Relaxed structures: Co(0001) on LiNbO3(11−20) (lithium niobate structure)

The metal film is strained to fit the substrate, and the learned potential PET-MAD placed it. DFT then relaxed the substrate's upper half and the film's two nearest planes, with the rest of the film rigid.

The substrate's slab alone (16 Li, 16 Nb and 48 O atoms), relaxed in r2SCAN+rVV10:
80
Lattice="-7.495 0 0 -1.0302 -10.9092 0 0 0 27.8483" pbc="T T F"
O -5.663 -9.493 5.5
O -5.148 -4.038 5.5
O -2.151 -5.815 5.59
O -1.636 -0.36 5.59
O -7.847 -7.827 5.725
O -7.332 -2.372 5.725
Li -4.532 -10.804 6.216
Li -8.387 -10.443 6.167
Li -4.017 -5.349 6.216
Li -7.872 -4.988 6.167
Nb -6.047 -8.039 6.416
Nb -5.532 -2.584 6.416
O -4.104 -7.449 6.51
Nb -2.118 -7.36 6.498
O -3.589 -1.994 6.51
Nb -1.603 -1.905 6.498
O -6.34 -5.956 7.259
O -5.825 -0.501 7.259
O -1.911 -9.328 7.388
O -1.396 -3.874 7.388
O -6.449 -8.677 8.112
O -1.617 -6.659 8.132
O -5.934 -3.222 8.112
O -1.102 -1.205 8.132
O -4.396 -10.332 8.302
O -3.88 -4.878 8.302
Nb -6.409 -10.655 8.887
Nb -2.607 -10.237 8.903
Nb -5.894 -5.2 8.887
Nb -2.092 -4.782 8.903
Li -8.176 -8.136 9.07
Li -7.661 -2.682 9.07
Li -4.627 -8.245 9.195
Li -4.112 -2.791 9.195
O -8.117 -10.308 9.646
O -7.602 -4.854 9.646
O -2.762 -8.636 9.889
O -2.247 -3.182 9.889
O -5.348 -6.616 9.973
O -4.833 -1.161 9.973
O -5.629 -9.364 10.588
O -2.543 -5.906 10.607
O -5.114 -3.909 10.588
O -2.028 -0.452 10.607
O -7.833 -7.563 10.934
O -7.318 -2.108 10.934
Li -4.381 -5.53 11.334
Li -3.866 -0.075 11.334
Li -8.397 -10.852 11.469
Li -7.882 -5.397 11.469
Nb -2.34 -7.497 11.612
Nb -1.825 -2.042 11.612
Nb -6.125 -7.933 11.676
Nb -5.61 -2.478 11.676
O -4.129 -7.608 12.232
O -3.614 -2.153 12.232
O -1.87 -9.375 12.389
O -6.162 -5.942 12.44
O -1.355 -3.921 12.389
O -5.646 -0.487 12.44
O -1.671 -6.573 13.12
O -1.156 -1.119 13.12
O -6.595 -8.671 13.311
O -6.08 -3.216 13.311
O -4.343 -10.14 14.044
Nb -2.364 -10.064 14.03
O -3.828 -4.686 14.044
Nb -1.849 -4.609 14.03
Nb -6.292 -10.746 14.135
Nb -5.777 -5.292 14.135
Li -4.236 -8.049 14.345
Li -3.721 -2.595 14.345
Li -8.124 -7.625 14.377
Li -7.609 -2.171 14.377
O -8.113 -10.611 14.804
O -7.598 -5.157 14.804
O -2.354 -8.518 14.941
O -1.839 -3.063 14.941
O -5.357 -6.733 15.057
O -4.842 -1.278 15.057

The strained film alone (60 Co atoms), relaxed in r2SCAN+rVV10:
60
Lattice="-7.495 0 0 -1.0302 -10.9092 0 0 0 27.8483" pbc="T T F"
Co -6.323 -9.703 17.257
Co -3.825 -9.703 17.257
Co -1.327 -9.703 17.257
Co -7.616 -7.521 17.257
Co -5.118 -7.521 17.257
Co -2.62 -7.521 17.257
Co -6.411 -5.339 17.257
Co -3.913 -5.339 17.257
Co -1.414 -5.339 17.257
Co -7.704 -3.157 17.257
Co -5.205 -3.157 17.257
Co -2.707 -3.157 17.257
Co -6.498 -0.975 17.257
Co -4 -0.975 17.257
Co -1.502 -0.975 17.257
Co -7.577 -10.44 19.163
Co -5.079 -10.44 19.163
Co -2.581 -10.44 19.163
Co -6.372 -8.258 19.163
Co -3.874 -8.258 19.163
Co -1.375 -8.258 19.163
Co -7.665 -6.076 19.163
Co -5.167 -6.076 19.163
Co -2.668 -6.076 19.163
Co -6.46 -3.895 19.163
Co -3.961 -3.895 19.163
Co -1.463 -3.895 19.163
Co -5.254 -1.713 19.163
Co -2.756 -1.713 19.163
Co -0.258 -1.713 19.163
Co -6.327 -9.702 21.185
Co -3.829 -9.702 21.185
Co -1.331 -9.702 21.185
Co -7.62 -7.52 21.185
Co -5.122 -7.52 21.185
Co -2.624 -7.52 21.185
Co -6.415 -5.338 21.185
Co -3.917 -5.338 21.185
Co -1.418 -5.338 21.185
Co -7.708 -3.157 21.185
Co -5.209 -3.157 21.185
Co -2.711 -3.157 21.185
Co -6.502 -0.975 21.185
Co -4.004 -0.975 21.185
Co -1.506 -0.975 21.185
Co -7.562 -10.429 23.189
Co -5.063 -10.429 23.189
Co -2.565 -10.429 23.189
Co -6.356 -8.248 23.189
Co -3.858 -8.248 23.189
Co -1.36 -8.248 23.189
Co -7.649 -6.066 23.189
Co -5.151 -6.066 23.189
Co -2.653 -6.066 23.189
Co -6.444 -3.884 23.189
Co -3.946 -3.884 23.189
Co -1.447 -3.884 23.189
Co -5.239 -1.702 23.189
Co -2.74 -1.702 23.189
Co -0.242 -1.702 23.189
